Relaxed point defects in W3Te2Se4 (Cmcm)

Each is one defect in a periodic cell, named by the atoms that it adds and removes. Nearby atoms may have rearranged, and its site needn't be the most stable one. Unless it was free, the lattice is the bulk crystal's, which may come from another functional.

Te in place of one W atom (Se24Te13W17, charge +1, atomic moments summing to 0.9 μB), relaxed in r2SCAN+rVV10:
54
Lattice="5.0738 8.7827 0 5.0738 -8.7827 0 0 0 -13.6215" pbc="T T T"
Te 5.059 -1.018 -12.069
Te 5.3 4.858 -12.139
Te 5.138 -6.868 -11.981
Se 3.356 -3.885 -11.954
Se 6.508 -3.867 -11.951
Se 1.69 -1.05 -11.928
Se 8.465 -1.033 -11.887
Se 6.797 1.89 -11.864
Se 3.42 1.805 -11.848
W 4.912 -4.78 -10.217
W 3.3 -2.032 -10.218
W 6.793 -1.975 -10.217
W 1.808 0.755 -10.22
W 5.131 0.909 -10.214
W 8.421 0.874 -10.218
W 6.972 3.821 -10.216
Te 3.367 4.351 -10.216
W 5.11 6.875 -10.217
Se 3.421 1.808 -8.588
Se 6.796 1.89 -8.569
Te 5.138 -6.869 -8.455
Se 3.354 -3.883 -8.479
Se 6.507 -3.867 -8.484
Se 1.691 -1.048 -8.507
Se 8.465 -1.032 -8.547
Te 5.058 -1.021 -8.366
Te 5.299 4.859 -8.293
Te 5.064 -4.85 -5.181
Te 5.064 1.012 -5.189
Te 5.063 6.868 -5.181
Se 3.38 -1.925 -5.08
Se 6.751 -1.931 -5.081
Se 1.683 0.996 -5.084
Se 8.456 1.002 -5.084
Se 3.378 3.927 -5.083
Se 6.754 3.921 -5.077
W 5.068 -6.904 -3.41
W 3.271 -3.818 -3.411
W 6.852 -3.822 -3.411
W 5.065 -1.039 -3.411
W 1.78 -0.891 -3.412
W 8.339 -0.888 -3.412
W 3.271 2.036 -3.41
W 6.854 2.028 -3.411
W 5.063 4.811 -3.412
Se 3.38 -1.926 -1.742
Se 6.753 -1.931 -1.741
Se 1.684 0.996 -1.737
Se 8.456 1 -1.738
Se 3.379 3.927 -1.739
Se 6.755 3.921 -1.747
Te 5.064 -4.848 -1.639
Te 5.065 1.012 -1.632
Te 5.063 6.869 -1.643

Te in place of one W atom (Se24Te13W17, charge -1, atomic moments summing to 0.8 μB), loosely relaxed in r2SCAN+rVV10:
54
Lattice="5.0738 8.7827 0 5.0738 -8.7827 0 0 0 -13.6215" pbc="T T T"
Te 5.127 -7.047 -12.16
Se 3.193 -3.754 -11.985
Te 5.102 -1.074 -11.97
Se 1.643 -0.964 -11.955
Se 8.498 -0.971 -11.952
Te 5.061 4.869 -12.01
Se 6.869 -3.893 -11.868
Se 3.44 1.916 -11.876
Se 6.791 1.946 -11.876
Te 4.715 -5.072 -10.216
W 7.001 -1.976 -10.221
W 3.166 -1.921 -10.22
W 1.84 0.843 -10.221
W 8.391 0.853 -10.219
W 5.123 0.998 -10.221
W 3.361 3.82 -10.221
W 6.813 3.88 -10.22
W 5.07 6.937 -10.22
Se 6.866 -3.895 -8.574
Se 3.439 1.916 -8.567
Se 6.789 1.945 -8.562
Se 3.189 -3.752 -8.455
Te 5.102 -1.074 -8.472
Se 1.64 -0.963 -8.487
Se 8.495 -0.972 -8.487
Te 5.059 4.869 -8.432
Te 5.127 -7.048 -8.277
Te 5.077 -4.819 -5.199
Te 5.079 1.026 -5.204
Te 5.075 6.886 -5.193
Se 3.391 -1.903 -5.077
Se 6.766 -1.913 -5.081
Se 1.696 1.02 -5.073
Se 8.464 1.025 -5.076
Se 3.39 3.949 -5.081
Se 6.762 3.944 -5.077
W 5.076 -6.864 -3.41
W 3.287 -3.801 -3.41
W 6.858 -3.806 -3.408
W 5.079 -1.014 -3.41
W 1.783 -0.877 -3.408
W 8.361 -0.874 -3.411
W 6.851 2.047 -3.409
W 3.299 2.052 -3.41
W 5.073 4.839 -3.409
Se 3.391 -1.904 -1.741
Se 6.765 -1.91 -1.739
Se 1.695 1.022 -1.745
Se 8.463 1.024 -1.744
Se 3.391 3.947 -1.737
Se 6.763 3.944 -1.741
Te 5.075 -4.82 -1.619
Te 5.078 1.026 -1.615
Te 5.072 6.886 -1.626

Te in place of one W atom (Se24Te13W17, charge +3, atomic moments summing to 0.6 μB), relaxed in r2SCAN+rVV10:
54
Lattice="5.0738 8.7827 0 5.0738 -8.7827 0 0 0 -13.6215" pbc="T T T"
Te 5.066 4.899 -12.217
Te 5.083 -6.958 -11.959
Te 5.072 -1.079 -12.019
Se 3.052 -3.947 -11.948
Se 7.084 -3.944 -11.938
Se 1.655 -1.036 -11.929
Se 8.484 -1.037 -11.947
Se 3.406 1.874 -11.881
Se 6.763 1.88 -11.874
Te 5.058 -4.251 -10.219
W 3.2 -2.016 -10.222
W 6.957 -1.997 -10.218
W 1.809 0.793 -10.224
W 8.36 0.781 -10.221
W 5.082 0.992 -10.221
W 3.617 3.784 -10.222
W 6.536 3.79 -10.218
W 5.058 6.805 -10.221
Se 3.403 1.874 -8.562
Se 6.761 1.878 -8.566
Te 5.085 -6.957 -8.487
Se 7.081 -3.952 -8.501
Se 3.049 -3.937 -8.493
Se 1.652 -1.036 -8.516
Se 8.483 -1.033 -8.492
Te 5.071 -1.079 -8.421
Te 5.06 4.899 -8.223
Te 5.071 -4.809 -5.189
Te 5.075 1.038 -5.182
Te 5.07 6.91 -5.16
Se 3.39 -1.89 -5.08
Se 6.759 -1.896 -5.081
Se 1.681 1.037 -5.081
Se 8.467 1.044 -5.082
Se 3.384 3.962 -5.07
Se 6.765 3.956 -5.071
W 5.073 -6.86 -3.409
W 3.283 -3.778 -3.408
W 6.854 -3.782 -3.41
W 5.074 -1.012 -3.409
W 1.798 -0.849 -3.41
W 8.34 -0.844 -3.408
W 3.276 2.072 -3.41
W 6.864 2.068 -3.408
W 5.073 4.842 -3.409
Se 3.392 -1.891 -1.737
Se 6.76 -1.895 -1.737
Se 1.684 1.039 -1.736
Se 8.469 1.042 -1.737
Se 3.384 3.959 -1.747
Se 6.767 3.957 -1.746
Te 5.074 6.91 -1.658
Te 5.074 -4.81 -1.628
Te 5.073 1.037 -1.636

W in place of one Se atom (Se23Te12W19, charge +2), relaxed in r2SCAN+rVV10:
54
Lattice="5.0738 8.7827 0 5.0738 -8.7827 0 0 0 -13.6215" pbc="T T T"
Te 5.183 -6.859 -12.083
Te 5.037 -1 -12.069
Te 5.094 4.738 -12.071
Se 3.413 -3.949 -11.986
Se 6.758 -3.948 -11.955
Se 1.696 -1.059 -11.958
Se 8.478 -1.023 -11.981
W 3.437 1.906 -12.009
Se 6.819 1.915 -11.962
W 5.075 -4.806 -10.281
W 3.289 -2.099 -10.284
W 6.879 -2.038 -10.294
W 1.935 0.889 -10.316
W 8.411 0.864 -10.302
W 5.045 1.096 -10.298
W 3.27 3.693 -10.293
W 6.943 3.794 -10.28
W 5.064 6.836 -10.297
Se 3.412 -3.95 -8.579
Se 6.746 -3.927 -8.612
Se 1.691 -1.07 -8.63
Se 8.482 -1.019 -8.628
Se 6.828 1.908 -8.616
Te 5.119 -6.877 -8.527
Te 5.065 -1.023 -8.519
Se 3.416 1.898 -8.49
Te 5.097 4.783 -8.519
Te 5.043 -4.82 -5.156
Te 5.042 6.888 -5.154
Se 1.651 1.017 -5.055
Te 5.051 1.035 -5.142
Se 3.358 3.965 -5.056
Se 3.365 -1.894 -5.046
Se 6.725 -1.896 -5.041
Se 8.43 1.031 -5.04
Se 6.733 3.947 -5.046
W 5.046 -6.872 -3.374
W 3.247 -3.787 -3.378
W 6.83 -3.791 -3.379
W 5.038 -1.015 -3.359
W 1.76 -0.869 -3.376
W 8.319 -0.862 -3.37
W 3.239 2.069 -3.395
W 6.833 2.068 -3.363
W 5.044 4.834 -3.375
Se 3.353 -1.904 -1.701
Se 6.734 -1.906 -1.7
Se 1.669 1.025 -1.712
Se 8.437 1.028 -1.699
Se 3.35 3.948 -1.713
Se 6.735 3.96 -1.703
Te 5.043 -4.815 -1.613
Te 5.011 1.063 -1.594
Te 5.044 6.888 -1.606

W in place of one Se atom (Se23Te12W19, charge -2), relaxed in r2SCAN+rVV10:
54
Lattice="5.0738 8.7827 0 5.0738 -8.7827 0 0 0 -13.6215" pbc="T T T"
Te 5.067 -0.96 -12.13
Te 5.095 -6.842 -12.025
Se 1.643 -1.01 -12.007
Se 6.904 1.932 -11.954
Te 5.057 4.689 -12.018
Se 6.751 -3.95 -11.947
Se 3.409 -3.925 -11.945
Se 8.468 -0.987 -11.893
W 3.376 1.165 -11.562
W 3.264 -2.022 -10.315
W 6.857 -2.014 -10.253
W 3.214 3.647 -10.335
W 5.065 6.844 -10.258
W 5.073 -4.811 -10.242
W 8.43 0.924 -10.185
W 5.351 1.13 -10.194
W 6.964 3.769 -10.246
W 1.519 0.829 -10.104
Se 3.405 -3.862 -8.592
Se 6.793 -3.939 -8.612
Se 8.47 -1.049 -8.578
Se 3.368 1.811 -8.606
Te 5.025 4.73 -8.554
Se 1.657 -1.12 -8.543
Te 5.066 -0.988 -8.5
Se 6.899 1.986 -8.422
Te 5.017 -6.772 -8.298
Te 5.065 -4.786 -5.163
Te 5.064 1.056 -5.169
Te 5.065 6.902 -5.175
Se 3.388 -1.875 -5.054
Se 6.75 -1.888 -5.073
Se 1.682 1.033 -5.084
Se 8.461 1.04 -5.057
Se 3.377 3.974 -5.063
Se 6.751 3.977 -5.067
W 5.093 -6.858 -3.397
W 3.264 -3.771 -3.385
W 6.852 -3.765 -3.385
W 5.08 -0.997 -3.381
W 8.337 -0.864 -3.394
W 1.779 -0.837 -3.387
W 3.247 2.067 -3.394
W 6.858 2.088 -3.396
W 5.07 4.853 -3.389
Se 3.386 -1.874 -1.707
Se 6.754 -1.882 -1.703
Se 1.688 1.039 -1.698
Se 8.467 1.043 -1.732
Se 3.377 3.97 -1.719
Se 6.751 3.973 -1.712
Te 5.063 -4.801 -1.611
Te 5.059 1.07 -1.596
Te 5.06 6.905 -1.609

W in place of one Se atom (Se23Te12W19, charge +1, atomic moments summing to 0.8 μB), relaxed in r2SCAN+rVV10:
54
Lattice="5.0738 8.7827 0 5.0738 -8.7827 0 0 0 -13.6215" pbc="T T T"
Te 5.199 -6.851 -12.062
Te 5.027 -0.99 -12.059
Se 3.411 -3.946 -12.001
Se 1.691 -1.06 -11.95
Se 8.479 -1.023 -11.977
W 3.464 1.89 -12.031
Se 6.821 1.908 -11.962
Te 5.085 4.714 -12.05
Se 6.75 -3.948 -11.947
W 5.058 -4.785 -10.281
W 3.281 -2.109 -10.284
W 6.875 -2.032 -10.288
W 1.942 0.884 -10.307
W 8.417 0.862 -10.299
W 5.078 1.101 -10.273
W 3.244 3.677 -10.291
W 6.961 3.792 -10.284
W 5.058 6.832 -10.289
Se 3.405 -3.951 -8.56
Se 6.74 -3.914 -8.608
Se 1.685 -1.077 -8.632
Se 8.481 -1.016 -8.624
Se 6.85 1.909 -8.599
Te 5.134 -6.881 -8.531
Te 5.062 -1.021 -8.522
Se 3.419 1.9 -8.494
Te 5.093 4.777 -8.535
Te 5.042 -4.819 -5.162
Te 5.04 6.889 -5.162
Se 1.65 1.019 -5.058
Te 5.051 1.036 -5.149
Se 3.357 3.966 -5.059
Se 3.365 -1.894 -5.047
Se 6.724 -1.894 -5.045
Se 8.429 1.032 -5.045
Se 6.733 3.949 -5.047
W 5.044 -6.869 -3.379
W 3.249 -3.788 -3.379
W 6.826 -3.791 -3.383
W 5.038 -1.011 -3.363
W 1.755 -0.869 -3.38
W 8.321 -0.862 -3.375
W 3.24 2.069 -3.399
W 6.83 2.067 -3.366
W 5.043 4.838 -3.379
Se 3.352 -1.901 -1.705
Se 6.733 -1.904 -1.704
Se 1.665 1.027 -1.717
Se 8.437 1.028 -1.703
Se 3.349 3.951 -1.718
Se 6.733 3.96 -1.706
Te 5.044 -4.815 -1.611
Te 5.011 1.063 -1.596
Te 5.042 6.889 -1.605

W in place of one Se atom (Se23Te12W19, charge -1, atomic moments summing to 0.8 μB), relaxed in r2SCAN+rVV10:
54
Lattice="5.0738 8.7827 0 5.0738 -8.7827 0 0 0 -13.6215" pbc="T T T"
Te 5.075 -0.956 -12.073
Te 5.095 -6.846 -12.03
Se 1.636 -1.011 -11.976
Se 6.912 1.931 -11.964
Te 5.062 4.682 -12.021
Se 6.751 -3.958 -11.949
Se 3.409 -3.923 -11.944
Se 8.469 -0.994 -11.888
W 3.375 1.214 -11.58
W 3.258 -2.031 -10.299
W 6.859 -2.032 -10.251
W 3.214 3.648 -10.334
W 5.062 6.824 -10.255
W 5.071 -4.814 -10.244
W 8.43 0.922 -10.187
W 5.37 1.137 -10.196
W 6.97 3.76 -10.247
W 1.509 0.81 -10.107
Se 6.792 -3.95 -8.612
Se 3.406 -3.873 -8.586
Se 8.468 -1.052 -8.578
Se 3.367 1.794 -8.628
Te 5.028 4.712 -8.554
Se 1.648 -1.132 -8.539
Te 5.066 -0.986 -8.5
Se 6.907 1.978 -8.42
Te 5.02 -6.782 -8.304
Te 5.067 -4.781 -5.171
Te 5.066 1.058 -5.181
Te 5.065 6.904 -5.182
Se 3.383 -1.871 -5.054
Se 6.75 -1.878 -5.061
Se 1.68 1.042 -5.066
Se 8.455 1.047 -5.059
Se 3.38 3.979 -5.064
Se 6.756 3.977 -5.062
W 5.07 -6.84 -3.397
W 3.274 -3.767 -3.386
W 6.85 -3.771 -3.389
W 5.068 -0.982 -3.382
W 8.352 -0.851 -3.392
W 1.768 -0.848 -3.389
W 3.274 2.081 -3.397
W 6.847 2.082 -3.393
W 5.066 4.862 -3.39
Se 3.378 -1.871 -1.715
Se 6.756 -1.878 -1.717
Se 1.683 1.05 -1.723
Se 8.459 1.049 -1.729
Se 3.378 3.974 -1.722
Se 6.754 3.974 -1.72
Te 5.066 -4.794 -1.611
Te 5.059 1.075 -1.598
Te 5.061 6.905 -1.604

W in place of one Te atom (Se24Te11W19, charge -2), relaxed in r2SCAN+rVV10:
54
Lattice="5.0738 8.7827 0 5.0738 -8.7827 0 0 0 -13.6215" pbc="T T T"
Te 5.079 4.867 -12.075
Se 3.402 -3.995 -11.97
Se 6.753 -4.019 -11.972
Te 5.081 -0.982 -12.03
Se 1.674 -0.892 -12.008
Se 8.469 -0.912 -12.02
Se 3.42 1.962 -11.958
Se 6.739 1.971 -11.96
W 5.099 -7.558 -11.507
W 5.078 -4.999 -10.362
W 3.268 -2.023 -10.308
W 6.889 -2.044 -10.305
W 3.336 3.816 -10.274
W 6.829 3.822 -10.271
W 5.076 6.926 -10.343
W 2.012 0.958 -10.158
W 8.171 0.967 -10.18
W 5.088 1.112 -10.225
Se 6.721 -3.964 -8.677
Se 3.439 -3.946 -8.679
Se 1.696 -1.025 -8.605
Se 8.453 -1.014 -8.613
Te 5.081 -6.937 -8.483
Te 5.079 -1.039 -8.53
Se 3.496 2.032 -8.457
Se 6.679 2.019 -8.466
Te 5.074 4.922 -8.509
Te 5.063 -4.838 -5.17
Te 5.066 6.874 -5.157
Se 3.385 -1.915 -5.072
Se 6.75 -1.926 -5.073
Se 1.675 0.991 -5.095
Te 5.069 1.023 -5.137
Se 8.472 1 -5.097
Se 3.381 3.944 -5.075
Se 6.751 3.935 -5.073
W 5.077 -6.93 -3.405
W 3.251 -3.798 -3.391
W 6.871 -3.813 -3.391
W 5.067 -1.061 -3.389
W 1.798 -0.874 -3.388
W 8.331 -0.865 -3.391
W 6.919 2.045 -3.398
W 3.218 2.055 -3.398
W 5.07 4.802 -3.393
Se 3.386 -1.917 -1.705
Se 6.751 -1.928 -1.711
Se 1.659 1.004 -1.692
Te 5.071 1.03 -1.651
Se 8.491 1.011 -1.692
Se 3.382 3.943 -1.712
Se 6.754 3.93 -1.713
Te 5.064 -4.855 -1.614
Te 5.064 6.874 -1.625

W in place of one Te atom (Se24Te11W19, charge +1, atomic moments summing to 0.8 μB), loosely relaxed in r2SCAN+rVV10:
54
Lattice="5.0738 8.7827 0 5.0738 -8.7827 0 0 0 -13.6215" pbc="T T T"
Te 5.074 -0.999 -12.006
Te 5.077 4.846 -12.002
Se 3.399 -3.939 -11.942
Se 6.747 -3.939 -11.942
Se 1.66 -0.966 -11.935
Se 8.477 -0.969 -11.94
Se 3.337 1.944 -11.932
Se 6.802 1.936 -11.936
W 5.094 -6.903 -11.546
W 3.253 -2.038 -10.253
W 6.897 -2.043 -10.254
W 5.07 1.093 -10.251
W 3.249 3.813 -10.255
W 6.907 3.807 -10.255
W 5.072 6.941 -10.253
W 5.074 -4.731 -10.215
W 1.879 0.849 -10.171
W 8.288 0.859 -10.191
Te 5.072 -6.852 -8.46
Se 3.366 -3.907 -8.541
Se 6.78 -3.916 -8.54
Se 1.671 -1.037 -8.524
Te 5.073 -0.998 -8.5
Se 8.471 -1.026 -8.531
Se 3.415 1.965 -8.523
Se 6.732 1.951 -8.532
Te 5.078 4.846 -8.514
Te 5.074 -4.856 -5.212
Te 5.075 0.994 -5.208
Te 5.073 6.847 -5.208
Se 3.394 -1.941 -5.099
Se 6.76 -1.946 -5.099
Se 1.69 0.983 -5.106
Se 8.462 0.987 -5.105
Se 3.391 3.919 -5.098
Se 6.762 3.913 -5.099
W 5.074 -6.911 -3.439
W 3.286 -3.835 -3.423
W 6.855 -3.839 -3.424
W 5.075 -1.055 -3.427
W 1.786 -0.908 -3.431
W 8.354 -0.904 -3.43
W 3.28 2.023 -3.43
W 6.862 2.02 -3.428
W 5.074 4.8 -3.426
Se 3.391 -1.938 -1.759
Se 6.76 -1.943 -1.759
Se 1.68 0.985 -1.761
Se 8.473 0.99 -1.759
Se 3.389 3.914 -1.759
Se 6.761 3.911 -1.758
Te 5.072 0.998 -1.655
Te 5.073 6.853 -1.659
Te 5.072 -4.882 -1.644

W in place of one Te atom (Se24Te11W19, charge -1, atomic moments summing to 2.5 μB), relaxed in r2SCAN+rVV10:
54
Lattice="5.0738 8.7827 0 5.0738 -8.7827 0 0 0 -13.6215" pbc="T T T"
Se 3.407 -3.987 -12.002
Se 6.747 -3.995 -12
Se 1.646 -0.888 -12
Se 8.485 -0.899 -12.005
Se 3.355 1.94 -11.958
Se 6.786 1.939 -11.966
Te 5.078 4.86 -11.984
Te 5.072 -0.981 -11.943
W 5.102 -7.38 -11.536
W 5.077 -4.882 -10.346
W 3.18 -2.079 -10.298
W 6.969 -2.082 -10.297
W 3.234 3.777 -10.271
W 6.928 3.772 -10.273
W 5.07 7.016 -10.308
W 5.077 1.205 -10.234
W 2.018 0.843 -10.111
W 8.161 0.859 -10.143
Se 6.721 -3.957 -8.626
Se 3.434 -3.948 -8.628
Te 5.069 -1.016 -8.613
Te 5.08 4.885 -8.59
Te 5.079 -6.918 -8.535
Se 1.686 -1.065 -8.524
Se 8.454 -1.044 -8.534
Se 6.701 2.004 -8.459
Se 3.462 2.022 -8.449
Te 5.072 -4.836 -5.195
Te 5.072 1.011 -5.185
Te 5.07 6.871 -5.181
Se 3.389 -1.919 -5.075
Se 6.757 -1.924 -5.075
Se 1.687 1.003 -5.083
Se 8.459 1.008 -5.083
Se 3.39 3.942 -5.075
Se 6.758 3.937 -5.074
W 5.072 -6.889 -3.417
W 3.282 -3.813 -3.401
W 6.855 -3.818 -3.402
W 5.071 -1.035 -3.401
W 1.785 -0.886 -3.403
W 8.351 -0.881 -3.403
W 3.277 2.044 -3.408
W 6.86 2.04 -3.406
W 5.072 4.823 -3.4
Se 3.389 -1.918 -1.728
Se 6.757 -1.923 -1.73
Se 1.677 1.012 -1.734
Se 8.472 1.017 -1.734
Se 3.386 3.936 -1.731
Se 6.76 3.932 -1.731
Te 5.072 -4.854 -1.617
Te 5.071 1.017 -1.625
Te 5.071 6.875 -1.622

One W vacancy (Se64Te32W47, charge -4), relaxed in r2SCAN+rVV10:
143
Lattice="-10.1477 11.7102 0 10.1477 11.7102 0 -10.1477 0 -13.6215" pbc="T T T"
Te -5.165 4.781 -11.965
Te -10.146 7.789 -12.001
Te -15.202 10.673 -12.005
Te -5.02 10.705 -11.983
Te -10.118 13.629 -11.993
Te -5.057 16.544 -11.995
Te -10.146 19.457 -11.981
Te -9.995 1.982 -11.908
Se -11.851 4.882 -11.914
Se -13.523 7.776 -11.89
Se -6.751 7.815 -11.899
Se -3.382 7.761 -11.89
Se -11.826 10.701 -11.884
Se -8.429 10.713 -11.885
Se -1.637 10.717 -11.885
Se -13.48 13.609 -11.91
Se -6.726 13.629 -11.884
Se -3.311 13.639 -11.884
Se -11.862 16.537 -11.891
Se -8.444 16.549 -11.887
Se -6.75 19.458 -11.892
Se -8.419 22.355 -11.914
Se -8.422 4.915 -11.842
Se -16.831 13.608 -11.849
W -8.193 0.776 -10.219
W -10.149 4.15 -10.212
W -1.796 6.72 -10.216
W -11.937 6.751 -10.215
W -8.349 6.868 -10.214
W -5.089 6.94 -10.218
W -13.433 9.659 -10.214
W -6.822 9.698 -10.214
W -3.232 9.67 -10.215
W -10.138 9.84 -10.215
W 0.037 9.816 -10.213
W -11.896 12.601 -10.217
W -8.332 12.609 -10.216
W -1.719 12.613 -10.215
W -15.101 12.702 -10.221
W -5.019 12.774 -10.215
W -13.421 15.471 -10.22
W -6.838 15.526 -10.215
W -3.268 15.544 -10.215
W -10.138 15.691 -10.216
W -8.346 18.439 -10.215
W -5.06 18.598 -10.215
W -6.843 21.344 -10.217
Se -6.677 1.914 -8.594
Se -8.438 4.92 -8.574
Te -5.177 4.778 -8.487
Se -6.749 7.814 -8.53
Se -3.384 7.756 -8.542
Se 1.732 10.647 -8.518
Se -11.827 10.702 -8.546
Se -8.43 10.714 -8.547
Se -1.638 10.717 -8.544
Se -13.483 13.609 -8.529
Se -6.727 13.628 -8.547
Se -3.311 13.639 -8.547
Te 0.155 13.69 -8.525
Se -11.865 16.535 -8.542
Se -8.445 16.548 -8.543
Se -1.708 16.591 -8.515
Se -6.749 19.459 -8.54
Se -3.376 19.485 -8.541
Te 0.001 7.745 -8.448
Te -10.147 7.788 -8.426
Te -15.203 10.677 -8.431
Te -5.02 10.705 -8.446
Te -10.121 13.629 -8.44
Te -5.057 16.544 -8.435
Te -5.075 6.882 -5.225
Te -10.143 9.824 -5.189
Te 0.005 9.819 -5.194
Te 5.081 12.746 -5.205
Te -5.069 12.75 -5.186
Te -10.14 15.672 -5.188
Te 0.001 15.68 -5.207
Te -5.072 18.598 -5.183
Se -6.766 3.958 -5.087
Se -3.383 3.96 -5.091
Se -8.453 6.891 -5.083
Se -1.691 6.884 -5.082
Se 1.697 6.886 -5.073
Se -6.767 9.817 -5.08
Se -3.382 9.816 -5.08
Se 3.387 9.811 -5.07
Se -11.838 12.741 -5.073
Se -8.448 12.743 -5.068
Se -1.688 12.747 -5.081
Se 1.697 12.745 -5.085
Se -6.763 15.669 -5.066
Se -3.382 15.673 -5.075
Se -1.694 18.596 -5.068
Se -3.375 21.523 -5.067
W -3.294 2.061 -3.405
W -5.07 4.837 -3.418
W -1.778 4.982 -3.412
W 1.781 4.991 -3.398
W 0.002 7.762 -3.406
W -6.845 7.915 -3.41
W -3.302 7.907 -3.419
W 3.298 7.907 -3.4
W -5.076 10.69 -3.405
W 5.08 10.697 -3.403
W -11.92 10.843 -3.398
W -8.366 10.842 -3.4
W -1.775 10.842 -3.412
W 1.782 10.846 -3.408
W -10.147 13.617 -3.401
W 0.003 13.622 -3.41
W -6.845 13.768 -3.395
W -3.29 13.776 -3.405
W 3.303 13.766 -3.415
W -5.068 16.547 -3.393
W -1.78 16.689 -3.402
W 1.779 16.7 -3.415
W 0.004 19.475 -3.406
W -3.299 19.621 -3.394
Se -1.69 1.036 -1.727
Se -3.381 3.964 -1.74
Se -1.697 6.886 -1.743
Se 1.692 6.888 -1.726
Se -6.764 9.812 -1.733
Se -3.378 9.81 -1.745
Se 3.385 9.815 -1.736
Se 6.769 9.815 -1.73
Se -8.45 12.744 -1.725
Se -1.687 12.743 -1.738
Se 1.698 12.747 -1.741
Se -6.764 15.671 -1.724
Se -3.384 15.672 -1.717
Se 3.382 15.669 -1.747
Se -1.689 18.593 -1.732
Se 1.699 18.597 -1.74
Te 0.002 3.968 -1.608
Te -5.071 6.887 -1.626
Te 0.003 9.823 -1.624
Te -5.067 12.748 -1.606
Te 5.078 12.751 -1.62
Te 0.007 15.676 -1.622
Te -5.074 18.594 -1.589
Te 0.005 21.527 -1.612

One Se vacancy (Se63Te32W48, charge -2), loosely relaxed in r2SCAN+rVV10:
143
Lattice="-10.1477 11.7102 0 10.1477 11.7102 0 -10.1477 0 -13.6215" pbc="T T T"
Te -10.149 7.78 -12.008
Te -5.047 10.712 -12.022
Te -15.27 10.792 -11.986
Te -10.157 13.648 -12.008
Te -5.069 16.576 -12.007
Te -10.135 19.504 -12.005
Te -9.965 1.983 -11.94
Te -5.212 4.674 -11.883
Se -8.463 4.839 -11.918
Se -11.85 4.882 -11.916
Se -13.54 7.818 -11.899
Se -6.761 7.775 -11.909
Se -3.384 7.752 -11.918
Se -11.846 10.72 -11.898
Se -8.446 10.721 -11.912
Se -1.65 10.727 -11.919
Se -6.751 13.649 -11.908
Se -3.325 13.657 -11.915
Se -11.866 16.553 -11.896
Se -8.456 16.578 -11.899
Se -6.76 19.527 -11.886
Se -8.372 22.501 -11.887
Se -13.612 13.595 -11.836
W -3.26 9.673 -10.254
W -5.04 12.783 -10.25
W -8.101 0.96 -10.201
W -10.166 4.103 -10.205
W -1.784 6.749 -10.237
W -11.948 6.765 -10.232
W -8.365 6.765 -10.228
W -5.082 6.907 -10.237
W -13.453 9.708 -10.223
W -6.842 9.691 -10.249
W -10.141 9.849 -10.239
W 0.034 9.865 -10.236
W -11.918 12.604 -10.216
W -8.356 12.621 -10.241
W -1.736 12.616 -10.247
W -13.411 15.489 -10.198
W -6.851 15.547 -10.235
W -3.278 15.557 -10.235
W -10.151 15.709 -10.227
W -8.357 18.477 -10.229
W -5.072 18.637 -10.226
W -6.828 21.418 -10.196
W -7.102 3.688 -10.129
W -15.282 12.734 -10.102
Se -6.759 7.796 -8.573
Se -3.384 7.778 -8.574
Se -11.826 10.712 -8.558
Se -8.436 10.718 -8.575
Se -1.666 10.724 -8.583
Se 1.711 10.765 -8.552
Se -6.742 13.64 -8.577
Se -3.335 13.642 -8.577
Se -8.449 16.576 -8.562
Se -3.382 19.512 -8.558
Te -5.153 4.8 -8.502
Se -8.484 4.924 -8.497
Te -10.152 7.797 -8.462
Te 0.004 7.799 -8.466
Te -5.044 10.713 -8.482
Se -13.505 13.613 -8.522
Te -10.13 13.641 -8.452
Te 0.085 13.65 -8.511
Se -11.842 16.576 -8.544
Te -5.07 16.566 -8.456
Se -1.724 16.598 -8.528
Se -6.765 19.5 -8.548
Se -6.696 1.925 -8.372
Te -15.197 10.691 -8.382
Te -5.074 6.889 -5.203
Te -10.148 9.821 -5.192
Te 0.003 9.824 -5.196
Te -5.07 12.748 -5.2
Te 5.081 12.742 -5.185
Te -10.149 15.677 -5.198
Te -0.004 15.672 -5.194
Te -5.075 18.602 -5.189
Se -6.769 3.958 -5.076
Se -3.382 3.958 -5.077
Se -8.457 6.888 -5.077
Se -1.693 6.89 -5.079
Se 1.693 6.891 -5.076
Se -6.765 9.815 -5.08
Se -3.38 9.817 -5.079
Se 3.382 9.814 -5.069
Se -11.841 12.74 -5.073
Se -8.457 12.741 -5.083
Se -1.691 12.745 -5.078
Se 1.693 12.742 -5.074
Se -6.769 15.673 -5.082
Se -3.382 15.67 -5.076
Se -1.696 18.598 -5.07
Se -3.379 21.522 -5.066
W -3.292 2.059 -3.401
W -5.075 4.838 -3.409
W -1.777 4.987 -3.41
W 1.774 4.986 -3.41
W -0.001 7.769 -3.408
W -6.848 7.913 -3.411
W -3.299 7.915 -3.411
W 3.297 7.912 -3.4
W -5.074 10.696 -3.409
W 5.075 10.69 -3.398
W -11.921 10.841 -3.399
W -8.368 10.842 -3.41
W -1.776 10.842 -3.408
W 1.778 10.841 -3.404
W -10.146 13.621 -3.41
W 0 13.62 -3.405
W -6.852 13.769 -3.418
W -3.299 13.769 -3.407
W 3.298 13.766 -3.406
W -5.077 16.545 -3.407
W -1.779 16.694 -3.404
W 1.774 16.695 -3.408
W -0.001 19.476 -3.404
W -3.299 19.62 -3.397
Se -1.686 1.035 -1.731
Se -3.38 3.963 -1.737
Se -1.695 6.89 -1.741
Se 1.689 6.886 -1.737
Se -6.765 9.816 -1.741
Se -3.383 9.817 -1.74
Se 3.379 9.813 -1.73
Se 6.77 9.813 -1.73
Se -8.451 12.745 -1.743
Se -1.696 12.743 -1.738
Se 1.694 12.743 -1.735
Se -6.773 15.667 -1.743
Se -3.386 15.669 -1.734
Se 3.38 15.67 -1.739
Se -1.692 18.595 -1.733
Se 1.695 18.598 -1.739
Te -0.002 3.966 -1.621
Te -5.075 6.893 -1.623
Te -0.001 9.822 -1.619
Te 5.076 12.749 -1.616
Te -5.082 12.754 -1.622
Te -0.002 15.676 -1.618
Te -5.077 18.592 -1.61
Te 0.006 21.533 -1.617
